Relaxed structures from a DFT study of W(NtBu)2(NMe2)2 adsorbed on chlorinated monoclinic HfO2(-111), with 2.3 terminal Cl and 6.9 bridging Cl per nm²

They can include metastable forms and reference structures, such as a clean host or a free molecule. Learned potentials proposed many of the starting structures, and made any amorphous part.

A slab (C12Cl32H30Hf48N4O80W), relaxed in r2SCAN+rVV10 with the first 56 atoms held:
207
Lattice="14.5298 0 0 -5.9445 12.018 0 0 0 35" pbc="T T F"
Cl 1.987 5.545 5
Cl 9.252 5.545 5
Cl -0.985 11.554 5
Cl 6.28 11.554 5
Cl 0.967 2.341 5.468
Cl 8.232 2.341 5.468
Cl -2.005 8.35 5.468
Cl 5.26 8.35 5.468
Cl -1.559 5.099 5.684
Cl 5.706 5.099 5.684
Cl -4.532 11.108 5.684
Cl 2.733 11.108 5.684
Cl 4.148 2.557 5.99
Cl 11.413 2.557 5.99
Cl 1.176 8.566 5.99
Cl 8.441 8.566 5.99
O 6.225 1.154 7.191
O 13.49 1.154 7.191
Hf -0.781 3.166 7.177
Hf 6.484 3.166 7.177
O 3.253 7.163 7.191
O 10.518 7.163 7.191
Hf -3.753 9.175 7.177
Hf 3.511 9.175 7.177
Hf 4.456 0.179 7.281
Hf 11.721 0.179 7.281
Hf 1.484 6.188 7.281
Hf 8.748 6.188 7.281
O 0.841 4.328 7.472
O 8.105 4.328 7.472
O -2.132 10.337 7.472
O 5.133 10.337 7.472
Hf 2.347 2.973 7.666
Hf 9.612 2.973 7.666
Hf -0.625 8.982 7.666
Hf 6.639 8.982 7.666
O 2.573 0.868 7.759
O 9.838 0.868 7.759
O -0.399 6.877 7.759
O 6.866 6.877 7.759
Hf 0.602 0.134 7.874
Hf 7.867 0.134 7.874
Hf -2.37 6.143 7.874
Hf 4.895 6.143 7.874
O 3.171 4.829 8.121
O 10.436 4.829 8.121
O 0.199 10.838 8.121
O 7.464 10.838 8.121
O 0.607 2.19 8.509
O 7.872 2.19 8.509
O -2.365 8.199 8.509
O 4.9 8.199 8.509
O -1.544 4.259 8.67
O 5.721 4.259 8.67
O -4.517 10.268 8.67
O 2.748 10.268 8.67
O 4.725 0.62 9.387
O 11.989 0.618 9.388
O 1.753 6.627 9.387
O 9.016 6.627 9.388
O 2.837 2.82 9.749
O 10.102 2.819 9.748
O -0.135 8.829 9.748
O 7.13 8.829 9.748
O 0.344 0.133 9.986
O 7.609 0.134 9.986
O -2.63 6.141 9.985
O 4.637 6.142 9.985
Hf 2.747 5.01 10.284
Hf 10.012 5.009 10.284
Hf -0.226 11.019 10.284
Hf 7.04 11.018 10.284
O 0.85 4.241 10.447
O 8.115 4.24 10.446
O 5.143 10.25 10.446
O -2.123 10.251 10.444
Hf 0.936 2.136 10.623
Hf 8.201 2.136 10.622
Hf -2.037 8.145 10.619
Hf 5.229 8.145 10.621
Hf -1.122 4.691 10.666
Hf 6.144 4.692 10.666
Hf -4.094 10.701 10.666
Hf 3.171 10.702 10.666
O -1.039 2.572 10.831
O 6.226 2.573 10.832
O -4.012 8.582 10.83
O 3.254 8.582 10.83
Hf 4.329 1.797 10.98
Hf 11.594 1.796 10.981
Hf 1.357 7.807 10.978
Hf 8.621 7.805 10.981
O 2.435 0.684 11.293
O 9.7 0.684 11.294
O -0.537 6.691 11.289
O 6.728 6.692 11.294
O 4.238 3.994 11.514
O 11.502 3.991 11.514
O 1.265 10.003 11.513
O 8.529 10.002 11.516
O 5.313 0.174 11.885
O 12.58 0.174 11.885
O 2.341 6.183 11.885
O 9.605 6.182 11.885
O 1.362 2.57 12.643
O 8.629 2.57 12.643
O -1.607 8.582 12.634
O 5.66 8.581 12.641
O -0.792 4.624 12.749
O 6.474 4.627 12.749
O -3.766 10.636 12.749
O 3.5 10.636 12.748
O 3.907 1.976 13.145
O 11.172 1.973 13.147
O 0.934 7.983 13.14
O 8.2 7.982 13.147
Hf 2.184 0.668 13.409
Hf 9.45 0.666 13.411
Hf -0.788 6.675 13.404
Hf 6.479 6.675 13.411
O -2.764 5.953 13.502
O 4.503 5.958 13.507
O -5.735 11.964 13.512
O 1.529 11.966 13.505
Hf 4.722 3.843 13.57
Hf 11.986 3.84 13.572
Hf 1.748 9.85 13.569
Hf 9.013 9.85 13.572
O -1.036 2.49 13.813
O 6.229 2.492 13.813
O -4.008 8.501 13.809
O 3.258 8.501 13.806
Hf 5.586 0.63 13.99
Hf 12.852 0.628 13.993
Hf 2.612 6.639 13.989
Hf 9.881 6.638 13.991
Hf 0.575 3.659 14.142
Hf 7.842 3.658 14.139
O 0.834 5.665 14.123
O 8.103 5.665 14.125
Hf -2.395 9.667 14.133
Hf 4.869 9.665 14.135
O -2.136 11.675 14.12
O 5.131 11.671 14.121
Cl 10.198 4.246 15.265
Cl 2.929 4.255 15.255
Cl -0.043 10.26 15.257
Cl 7.225 10.251 15.267
Cl 1.382 1.711 15.604
Cl 8.636 1.712 15.606
Cl -1.596 7.716 15.581
Cl 5.66 7.717 15.607
Cl -1.186 4.468 15.813
Cl 6.083 4.47 15.809
Cl -4.151 10.476 15.814
Cl 3.105 10.487 15.803
Cl 5.121 1.244 16.293
Cl 12.394 1.241 16.293
Cl 2.129 7.289 16.279
Cl 9.436 7.251 16.296
H 1.328 5.004 17.797
H 3.864 5.322 17.829
H -0.204 9.044 17.907
H 4.3 8.959 18.025
H 1.52 3.272 18.176
H 4.045 3.581 18.154
H -0.645 6.546 18.189
H -1.936 9.37 18.178
H -2.368 6.868 18.489
C 1.425 4.274 18.603
C 3.918 4.565 18.615
C -0.964 9.245 18.665
H 2.666 10.621 18.774
C -1.383 6.783 18.957
H 4.604 7.523 19.022
C 4.386 8.588 19.057
H 0.513 4.31 19.202
H 4.796 4.774 19.23
H -0.705 10.177 19.171
C 2.644 4.608 19.468
H 5.235 9.107 19.524
H -1.406 5.959 19.673
C -0.999 8.083 19.669
N 3.16 8.834 19.786
C 2.813 10.244 19.797
N 2.528 5.928 20.015
H 2.868 2.585 20.231
N 0.306 7.964 20.25
H 3.61 10.839 20.261
H -3.012 8.504 20.365
H 1.892 10.412 20.356
C 2.756 3.601 20.618
W 1.974 7.499 20.604
C -2.008 8.388 20.781
H 1.86 3.641 21.241
H 3.62 3.834 21.242
H -1.737 9.311 21.297
H -2.024 7.576 21.509
H 3.94 6.445 22.509
N 2.136 7.519 22.559
H 0.349 8.528 22.971
C 3.25 6.878 23.232
C 1.189 8.085 23.5
H 3.805 7.6 23.846
H 2.899 6.075 23.896
H 1.663 8.858 24.118
H 0.806 7.311 24.18

A slab (C12Cl32H30Hf48N4O80W), relaxed in r2SCAN+rVV10 with the first 56 atoms held:
207
Lattice="14.5298 0 0 -5.9445 12.018 0 0 0 35" pbc="T T F"
Cl 1.987 5.545 5
Cl 9.252 5.545 5
Cl -0.985 11.554 5
Cl 6.28 11.554 5
Cl 0.967 2.341 5.468
Cl 8.232 2.341 5.468
Cl -2.005 8.35 5.468
Cl 5.26 8.35 5.468
Cl -1.559 5.099 5.684
Cl 5.706 5.099 5.684
Cl -4.532 11.108 5.684
Cl 2.733 11.108 5.684
Cl 4.148 2.557 5.99
Cl 11.413 2.557 5.99
Cl 1.176 8.566 5.99
Cl 8.441 8.566 5.99
O 6.225 1.154 7.191
O 13.49 1.154 7.191
Hf -0.781 3.166 7.177
Hf 6.484 3.166 7.177
O 3.253 7.163 7.191
O 10.518 7.163 7.191
Hf -3.753 9.175 7.177
Hf 3.511 9.175 7.177
Hf 4.456 0.179 7.281
Hf 11.721 0.179 7.281
Hf 1.484 6.188 7.281
Hf 8.748 6.188 7.281
O 0.841 4.328 7.472
O 8.105 4.328 7.472
O -2.132 10.337 7.472
O 5.133 10.337 7.472
Hf 2.347 2.973 7.666
Hf 9.612 2.973 7.666
Hf -0.625 8.982 7.666
Hf 6.639 8.982 7.666
O 2.573 0.868 7.759
O 9.838 0.868 7.759
O -0.399 6.877 7.759
O 6.866 6.877 7.759
Hf 0.602 0.134 7.874
Hf 7.867 0.134 7.874
Hf -2.37 6.143 7.874
Hf 4.895 6.143 7.874
O 3.171 4.829 8.121
O 10.436 4.829 8.121
O 0.199 10.838 8.121
O 7.464 10.838 8.121
O 0.607 2.19 8.509
O 7.872 2.19 8.509
O -2.365 8.199 8.509
O 4.9 8.199 8.509
O -1.544 4.259 8.67
O 5.721 4.259 8.67
O -4.517 10.268 8.67
O 2.748 10.268 8.67
O 4.724 0.619 9.386
O 11.989 0.619 9.388
O 1.752 6.628 9.387
O 9.017 6.628 9.388
O 2.837 2.82 9.748
O 10.102 2.82 9.748
O -0.136 8.828 9.748
O 7.13 8.829 9.748
O 0.344 0.133 9.986
O 7.609 0.134 9.985
O -2.628 6.142 9.986
O 4.638 6.142 9.986
Hf 2.747 5.009 10.284
Hf 10.012 5.01 10.284
Hf -0.226 11.018 10.283
Hf 7.04 11.018 10.284
O 0.85 4.241 10.445
O 8.115 4.241 10.447
O -2.122 10.249 10.447
O 5.143 10.25 10.445
Hf 0.936 2.135 10.62
Hf 8.202 2.136 10.622
Hf -2.036 8.144 10.622
Hf 5.229 8.145 10.621
Hf -1.121 4.692 10.666
Hf 6.143 4.692 10.667
Hf -4.095 10.7 10.666
Hf 3.171 10.702 10.665
O -1.039 2.573 10.83
O 6.226 2.573 10.831
O -4.012 8.581 10.831
O 3.254 8.581 10.83
Hf 4.329 1.797 10.979
Hf 11.594 1.797 10.98
Hf 1.357 7.806 10.98
Hf 8.621 7.806 10.981
O 2.435 0.682 11.291
O 9.7 0.683 11.292
O -0.537 6.692 11.294
O 6.728 6.693 11.294
O 4.237 3.994 11.516
O 11.503 3.993 11.516
O 1.265 10.001 11.51
O 8.529 10.002 11.517
O 5.311 0.174 11.883
O 12.58 0.175 11.885
O 2.343 6.183 11.885
O 9.607 6.184 11.886
O 1.369 2.572 12.636
O 8.63 2.57 12.641
O -1.609 8.578 12.643
O 5.659 8.582 12.641
O -0.791 4.627 12.748
O 6.472 4.626 12.75
O 3.5 10.634 12.745
O -3.766 10.633 12.75
O 3.908 1.974 13.144
O 11.172 1.973 13.143
O 0.935 7.983 13.145
O 8.199 7.984 13.147
Hf 2.187 0.665 13.405
Hf 9.449 0.663 13.409
Hf -0.787 6.675 13.411
Hf 6.48 6.675 13.411
O -2.761 5.954 13.508
O 4.504 5.956 13.51
O -5.733 11.966 13.508
O 1.526 11.965 13.496
Hf 4.721 3.841 13.572
Hf 11.987 3.839 13.573
Hf 1.748 9.851 13.567
Hf 9.013 9.851 13.574
O -1.031 2.49 13.806
O 6.229 2.492 13.811
O -4.009 8.5 13.816
O 3.259 8.5 13.808
Hf 5.587 0.629 13.989
Hf 12.85 0.63 13.989
Hf 2.617 6.639 13.99
Hf 9.88 6.636 13.992
Hf 0.581 3.658 14.13
Hf 7.843 3.656 14.137
O 0.841 5.664 14.119
O 8.104 5.662 14.119
Hf -2.396 9.666 14.139
Hf 4.87 9.664 14.138
O -2.135 11.672 14.118
O 5.132 11.668 14.116
Cl 2.933 4.249 15.267
Cl 10.199 4.249 15.264
Cl -0.043 10.256 15.261
Cl 7.23 10.271 15.272
Cl 1.38 1.711 15.596
Cl 8.631 1.708 15.597
Cl -1.601 7.718 15.608
Cl 5.677 7.726 15.604
Cl -1.173 4.474 15.803
Cl 6.086 4.471 15.813
Cl -4.151 10.478 15.817
Cl 3.088 10.493 15.783
Cl 5.124 1.245 16.288
Cl 12.344 1.278 16.275
Cl 2.163 7.261 16.293
Cl 9.403 7.256 16.29
H 5.532 10.718 17.693
H 0.081 0.21 17.823
H 10.094 2.718 17.876
H 0.017 2.702 17.962
H 4.628 9.244 18.132
H 11.873 4.507 18.18
H 8.874 3.955 18.275
H 9.507 0.115 18.383
C 5.305 10.019 18.502
C 9.533 3.184 18.688
H 10.645 5.698 18.655
H 6.236 9.546 18.821
C 0.121 0.192 18.922
H 2.643 10.69 18.864
C 11.31 4.912 19.022
C 0.083 2.589 19.053
H 1.18 0.17 19.215
H 8.919 2.416 19.161
C 3.36 11.442 19.203
H 1.147 2.601 19.328
H 8.232 11.293 19.266
N -0.546 1.353 19.478
H -0.402 3.449 19.512
C 10.51 3.791 19.698
H -2.511 5.352 19.727
C 4.661 10.783 19.667
H 2.914 12.006 20.025
N 11.434 2.79 20.15
N 5.589 11.78 20.118
W 12.312 1.3 20.51
H 3.68 9.036 20.509
H 9.036 5.116 20.584
C 4.376 9.818 20.824
C 9.744 4.347 20.903
H 5.301 9.345 21.159
H 9.193 3.546 21.4
H 10.436 4.788 21.622
H 3.939 10.357 21.665
N 12.647 1.293 22.444
H 6.767 11.221 22.611
H 12.566 3.377 22.659
C 12.845 0.089 23.229
C 12.758 2.488 23.258
H 13.853 0.062 23.664
H -0.77 2.575 23.699
H 12.126 0.045 24.06
H 12.034 2.463 24.085

A slab (C12Cl32H30Hf48N4O80W), relaxed in r2SCAN+rVV10 with the first 56 atoms held:
207
Lattice="14.5298 0 0 -5.9445 12.018 0 0 0 35" pbc="T T F"
Cl 1.987 5.545 5
Cl 9.252 5.545 5
Cl -0.985 11.554 5
Cl 6.28 11.554 5
Cl 0.967 2.341 5.468
Cl 8.232 2.341 5.468
Cl -2.005 8.35 5.468
Cl 5.26 8.35 5.468
Cl -1.559 5.099 5.684
Cl 5.706 5.099 5.684
Cl -4.532 11.108 5.684
Cl 2.733 11.108 5.684
Cl 4.148 2.557 5.99
Cl 11.413 2.557 5.99
Cl 1.176 8.566 5.99
Cl 8.441 8.566 5.99
O 6.225 1.154 7.191
O 13.49 1.154 7.191
Hf -0.781 3.166 7.177
Hf 6.484 3.166 7.177
O 3.253 7.163 7.191
O 10.518 7.163 7.191
Hf -3.753 9.175 7.177
Hf 3.511 9.175 7.177
Hf 4.456 0.179 7.281
Hf 11.721 0.179 7.281
Hf 1.484 6.188 7.281
Hf 8.748 6.188 7.281
O 0.841 4.328 7.472
O 8.105 4.328 7.472
O -2.132 10.337 7.472
O 5.133 10.337 7.472
Hf 2.347 2.973 7.666
Hf 9.612 2.973 7.666
Hf -0.625 8.982 7.666
Hf 6.639 8.982 7.666
O 2.573 0.868 7.759
O 9.838 0.868 7.759
O -0.399 6.877 7.759
O 6.866 6.877 7.759
Hf 0.602 0.134 7.874
Hf 7.867 0.134 7.874
Hf -2.37 6.143 7.874
Hf 4.895 6.143 7.874
O 3.171 4.829 8.121
O 10.436 4.829 8.121
O 0.199 10.838 8.121
O 7.464 10.838 8.121
O 0.607 2.19 8.509
O 7.872 2.19 8.509
O -2.365 8.199 8.509
O 4.9 8.199 8.509
O -1.544 4.259 8.67
O 5.721 4.259 8.67
O -4.517 10.268 8.67
O 2.748 10.268 8.67
O 4.724 0.619 9.388
O 11.99 0.618 9.387
O 1.752 6.627 9.387
O 9.017 6.628 9.388
O 2.837 2.819 9.748
O 10.103 2.82 9.747
O -0.136 8.829 9.748
O 7.13 8.829 9.749
O 0.344 0.133 9.986
O 7.608 0.133 9.986
O -2.628 6.142 9.986
O 4.637 6.142 9.986
Hf 2.747 5.008 10.284
Hf 10.012 5.01 10.284
Hf -0.226 11.018 10.284
Hf 7.04 11.018 10.284
O 0.85 4.241 10.447
O 8.115 4.241 10.444
O -2.123 10.249 10.446
O 5.143 10.249 10.447
Hf 0.937 2.136 10.621
Hf 8.201 2.136 10.619
Hf -2.036 8.145 10.622
Hf 5.23 8.145 10.623
Hf -1.122 4.692 10.666
Hf 6.144 4.692 10.666
Hf -4.094 10.701 10.667
Hf 3.171 10.7 10.665
O -1.039 2.573 10.831
O 6.226 2.572 10.831
O -4.012 8.582 10.832
O 3.254 8.58 10.831
Hf 4.329 1.796 10.981
Hf 11.594 1.797 10.979
Hf 1.357 7.805 10.98
Hf 8.621 7.805 10.982
O 2.434 0.683 11.294
O 9.7 0.682 11.288
O -0.538 6.692 11.293
O 6.728 6.693 11.295
O 4.237 3.993 11.514
O 11.503 3.993 11.515
O 1.265 10.001 11.513
O 8.531 10.002 11.515
O 5.309 0.171 11.886
O 12.579 0.174 11.884
O 2.341 6.181 11.885
O 9.607 6.183 11.885
O 1.364 2.57 12.641
O 8.633 2.573 12.635
O -1.609 8.58 12.643
O 5.655 8.578 12.644
O -0.792 4.626 12.75
O 6.473 4.627 12.746
O 3.501 10.632 12.747
O -3.762 10.636 12.751
O 3.908 1.973 13.146
O 11.173 1.973 13.142
O 0.936 7.982 13.144
O 8.199 7.983 13.148
Hf 2.185 0.667 13.41
Hf 9.451 0.665 13.404
Hf -0.787 6.676 13.408
Hf 6.478 6.674 13.412
O -2.762 5.955 13.508
O 4.501 5.955 13.507
O -5.736 11.964 13.506
O 1.53 11.965 13.504
Hf 4.723 3.841 13.57
Hf 11.985 3.84 13.571
Hf 9.014 9.85 13.573
Hf 1.749 9.851 13.568
O -1.036 2.491 13.811
O 6.232 2.49 13.806
O -4.007 8.5 13.813
O 3.255 8.499 13.815
Hf 5.587 0.629 13.992
Hf 12.851 0.628 13.989
Hf 2.614 6.637 13.991
Hf 9.881 6.637 13.993
Hf 0.576 3.658 14.137
Hf 7.845 3.655 14.132
O 0.836 5.664 14.124
O 8.105 5.662 14.118
Hf -2.396 9.668 14.141
Hf 4.867 9.665 14.141
O -2.14 11.678 14.138
O 5.129 11.671 14.119
Cl -0.043 10.253 15.25
Cl 2.93 4.239 15.262
Cl 10.198 4.247 15.264
Cl 7.223 10.259 15.265
Cl 1.364 1.706 15.603
Cl 8.653 1.707 15.585
Cl -1.593 7.715 15.602
Cl 5.668 7.721 15.607
Cl -1.182 4.466 15.815
Cl 6.077 4.48 15.796
Cl -4.165 10.474 15.811
Cl 3.106 10.477 15.814
Cl 12.378 1.249 16.288
Cl 5.162 1.256 16.297
Cl 2.164 7.242 16.297
Cl 9.424 7.247 16.294
H -1.781 10.966 17.77
H 7.679 3.182 17.878
H 0.763 11.059 17.931
H 4.207 3.763 17.971
H 2.743 1.837 18.14
H -1.765 9.211 18.093
H 0.775 9.297 18.184
H 8.368 0.738 18.324
H 9.342 3.678 18.284
C -1.79 10.202 18.551
H 10.004 1.285 18.749
C 8.346 3.481 18.689
C 0.715 10.268 18.683
C 8.999 1.098 19.138
C 4.329 3.764 19.064
H 7.96 4.406 19.123
H -2.723 10.298 19.11
C 2.847 1.891 19.233
H 5.324 4.138 19.298
H 1.578 10.376 19.341
H 3.585 4.459 19.477
C -0.584 10.397 19.482
H 2.715 0.887 19.636
N 4.146 2.428 19.593
H 2.038 2.528 19.616
C 8.399 2.369 19.744
H 9.055 0.313 19.894
N -0.68 11.702 20.069
N 7.058 2.122 20.193
H -0.541 8.341 20.178
W 5.499 1.369 20.547
H 10.27 3.035 20.626
C -0.616 9.347 20.598
C 9.244 2.827 20.939
H -1.547 9.419 21.163
H 0.218 9.502 21.285
H 8.823 3.734 21.376
H 9.263 2.051 21.706
N 5.244 1.438 22.492
H -1.823 11.691 22.623
H 6.396 3.175 22.741
C 4.486 0.473 23.265
C 5.795 2.486 23.332
H 3.625 0.948 23.755
H 4.996 3.057 23.825
H 5.11 0.031 24.054
H 6.431 2.058 24.119

A slab (C12Cl32H30Hf48N4O80W), relaxed in r2SCAN+rVV10 with the first 56 atoms held:
207
Lattice="14.5298 0 0 -5.9445 12.018 0 0 0 35" pbc="T T F"
Cl 1.987 5.545 5
Cl 9.252 5.545 5
Cl -0.985 11.554 5
Cl 6.28 11.554 5
Cl 0.967 2.341 5.468
Cl 8.232 2.341 5.468
Cl -2.005 8.35 5.468
Cl 5.26 8.35 5.468
Cl -1.559 5.099 5.684
Cl 5.706 5.099 5.684
Cl -4.532 11.108 5.684
Cl 2.733 11.108 5.684
Cl 4.148 2.557 5.99
Cl 11.413 2.557 5.99
Cl 1.176 8.566 5.99
Cl 8.441 8.566 5.99
O 6.225 1.154 7.191
O 13.49 1.154 7.191
Hf -0.781 3.166 7.177
Hf 6.484 3.166 7.177
O 3.253 7.163 7.191
O 10.518 7.163 7.191
Hf -3.753 9.175 7.177
Hf 3.511 9.175 7.177
Hf 4.456 0.179 7.281
Hf 11.721 0.179 7.281
Hf 1.484 6.188 7.281
Hf 8.748 6.188 7.281
O 0.841 4.328 7.472
O 8.105 4.328 7.472
O -2.132 10.337 7.472
O 5.133 10.337 7.472
Hf 2.347 2.973 7.666
Hf 9.612 2.973 7.666
Hf -0.625 8.982 7.666
Hf 6.639 8.982 7.666
O 2.573 0.868 7.759
O 9.838 0.868 7.759
O -0.399 6.877 7.759
O 6.866 6.877 7.759
Hf 0.602 0.134 7.874
Hf 7.867 0.134 7.874
Hf -2.37 6.143 7.874
Hf 4.895 6.143 7.874
O 3.171 4.829 8.121
O 10.436 4.829 8.121
O 0.199 10.838 8.121
O 7.464 10.838 8.121
O 0.607 2.19 8.509
O 7.872 2.19 8.509
O -2.365 8.199 8.509
O 4.9 8.199 8.509
O -1.544 4.259 8.67
O 5.721 4.259 8.67
O -4.517 10.268 8.67
O 2.748 10.268 8.67
O 4.724 0.619 9.389
O 11.989 0.619 9.388
O 1.752 6.628 9.388
O 9.017 6.628 9.386
O 2.838 2.82 9.748
O 10.101 2.819 9.748
O -0.135 8.829 9.748
O 7.13 8.829 9.748
O 0.345 0.133 9.986
O 7.609 0.133 9.986
O -2.628 6.143 9.985
O 4.637 6.142 9.985
Hf 2.747 5.01 10.284
Hf 10.012 5.009 10.283
Hf -0.225 11.019 10.285
Hf 7.04 11.018 10.284
O 0.851 4.241 10.446
O 8.115 4.24 10.447
O -2.122 10.25 10.447
O 5.143 10.25 10.445
Hf 0.936 2.136 10.622
Hf 8.202 2.136 10.622
Hf -2.035 8.145 10.622
Hf 5.229 8.145 10.62
Hf -1.121 4.693 10.666
Hf 6.143 4.691 10.666
Hf -4.094 10.701 10.667
Hf 3.171 10.701 10.666
O -1.039 2.572 10.831
O 6.226 2.572 10.832
O -4.011 8.582 10.831
O 3.254 8.582 10.83
Hf 4.329 1.797 10.981
Hf 11.594 1.797 10.98
Hf 1.357 7.806 10.98
Hf 8.622 7.806 10.979
O 2.435 0.684 11.294
O 9.7 0.684 11.294
O -0.537 6.693 11.293
O 6.728 6.691 11.291
O 4.237 3.993 11.517
O 11.502 3.992 11.511
O 1.266 10.002 11.516
O 8.53 10.003 11.516
O 5.315 0.175 11.886
O 12.58 0.174 11.885
O 2.343 6.184 11.885
O 9.604 6.183 11.883
O 1.366 2.573 12.642
O 8.628 2.569 12.643
O -1.607 8.579 12.641
O 5.662 8.581 12.636
O -0.792 4.625 12.746
O 3.502 10.636 12.748
O 6.472 4.624 12.75
O -3.765 10.635 12.75
O 3.907 1.975 13.147
O 11.172 1.974 13.145
O 0.935 7.982 13.144
O 8.201 7.983 13.145
Hf 2.187 0.667 13.411
Hf 9.451 0.666 13.411
Hf -0.788 6.673 13.41
Hf 6.48 6.674 13.405
O -2.766 5.957 13.498
O 4.504 5.957 13.508
O -5.733 11.966 13.51
O 1.532 11.964 13.508
Hf 4.721 3.842 13.574
Hf 11.986 3.842 13.568
Hf 1.751 9.848 13.572
Hf 9.014 9.851 13.572
O -1.034 2.491 13.809
O 6.228 2.491 13.816
O -4.008 8.501 13.812
O 3.262 8.499 13.807
Hf 5.588 0.628 13.991
Hf 12.854 0.63 13.991
Hf 2.614 6.639 13.99
Hf 9.879 6.639 13.989
Hf 0.578 3.656 14.139
Hf 7.841 3.657 14.139
O 0.839 5.66 14.118
O 8.102 5.663 14.119
Hf -2.394 9.665 14.138
Hf 4.874 9.667 14.131
O -2.133 11.671 14.12
O 5.133 11.674 14.121
Cl 10.194 4.246 15.261
Cl 2.938 4.261 15.272
Cl -0.037 10.26 15.263
Cl 7.226 10.259 15.267
Cl 1.383 1.717 15.605
Cl 8.636 1.709 15.608
Cl -1.603 7.719 15.599
Cl 5.674 7.72 15.596
Cl -1.204 4.484 15.784
Cl 6.087 4.469 15.818
Cl -4.151 10.48 15.814
Cl 3.119 10.482 15.805
Cl 5.111 1.247 16.29
Cl 12.399 1.252 16.293
Cl 2.112 7.285 16.277
Cl 9.418 7.253 16.289
H 1.257 4.724 17.704
H 4.392 6.234 17.84
H -0.092 8.797 17.867
H 4.327 8.728 17.956
H 0.335 3.264 18.151
H 1.663 10.605 18.233
H -1.324 10.02 18.271
H -0.694 6.171 18.368
C 1.017 4.035 18.518
C -0.669 9.244 18.68
H 0.421 11.772 18.729
H 1.941 3.555 18.848
H -1.639 4.745 18.852
C 4.434 6.229 18.939
C 4.391 8.627 19.049
H -1.286 8.464 19.128
C 1.088 10.981 19.082
C -0.914 5.489 19.192
H 5.494 6.214 19.23
H 3.964 5.313 19.294
H 5.454 8.645 19.326
N 3.764 7.394 19.485
H 3.901 9.49 19.497
C 0.374 4.816 19.672
C 0.289 9.836 19.717
H 1.785 11.407 19.806
H -1.359 6.066 20.005
N 1.311 5.804 20.123
N 1.216 8.832 20.158
H -0.637 3.09 20.52
W 2.092 7.34 20.516
H -1.209 11.125 20.615
C 0.067 3.864 20.834
C -0.499 10.354 20.925
H 0.982 3.382 21.181
H -1.049 9.537 21.394
H -0.37 4.417 21.668
H 0.179 10.784 21.665
N 2.428 7.329 22.45
H 2.477 5.239 22.617
H 2.363 9.414 22.665
C 2.617 6.124 23.235
C 2.548 8.524 23.263
H 3.625 6.089 23.67
H 3.551 8.603 23.705
H 1.898 6.086 24.066
H 1.824 8.505 24.091

The free adsorbate (C12H30N4W), relaxed in r2SCAN+rVV10:
47
C12H30N4W
W -0.516 0.378 0.318
C -0.53 -3.58 0.507
C -0.64 -2.631 -0.692
C -1.888 -2.973 -1.515
C 0.61 -2.753 -1.567
N -0.779 -1.29 -0.2
H -1.419 -3.503 1.135
H 0.341 -3.321 1.111
H -0.429 -4.615 0.172
H -1.979 -2.292 -2.363
H -1.829 -3.996 -1.894
H -2.784 -2.881 -0.899
H 1.501 -2.518 -0.985
H 0.552 -2.055 -2.405
H 0.707 -3.767 -1.963
C 3.178 1.982 0.73
C 2.403 1.368 -0.443
C 2.352 2.361 -1.61
C 3.081 0.072 -0.891
N 1.061 1.107 -0.007
H 2.698 2.905 1.06
H 3.205 1.287 1.57
H 4.204 2.211 0.433
H 1.779 1.94 -2.437
H 1.873 3.29 -1.297
H 3.36 2.592 -1.963
H 3.096 -0.648 -0.071
H 4.109 0.264 -1.208
H 2.534 -0.369 -1.725
C -1.73 2.894 -0.815
N -1.868 1.465 -0.605
C -3.113 0.961 -1.153
H -2.531 3.447 -0.307
H -0.774 3.247 -0.432
H -1.786 3.138 -1.885
H -3.978 1.43 -0.664
H -3.181 -0.116 -1.019
H -3.183 1.186 -2.227
C -1.667 -0.451 2.972
N -0.746 0.421 2.268
C -0.031 1.293 3.179
H -2.172 -1.119 2.277
H -2.429 0.131 3.508
H -1.135 -1.062 3.715
H 0.679 1.913 2.636
H 0.519 0.705 3.928
H -0.724 1.95 3.723
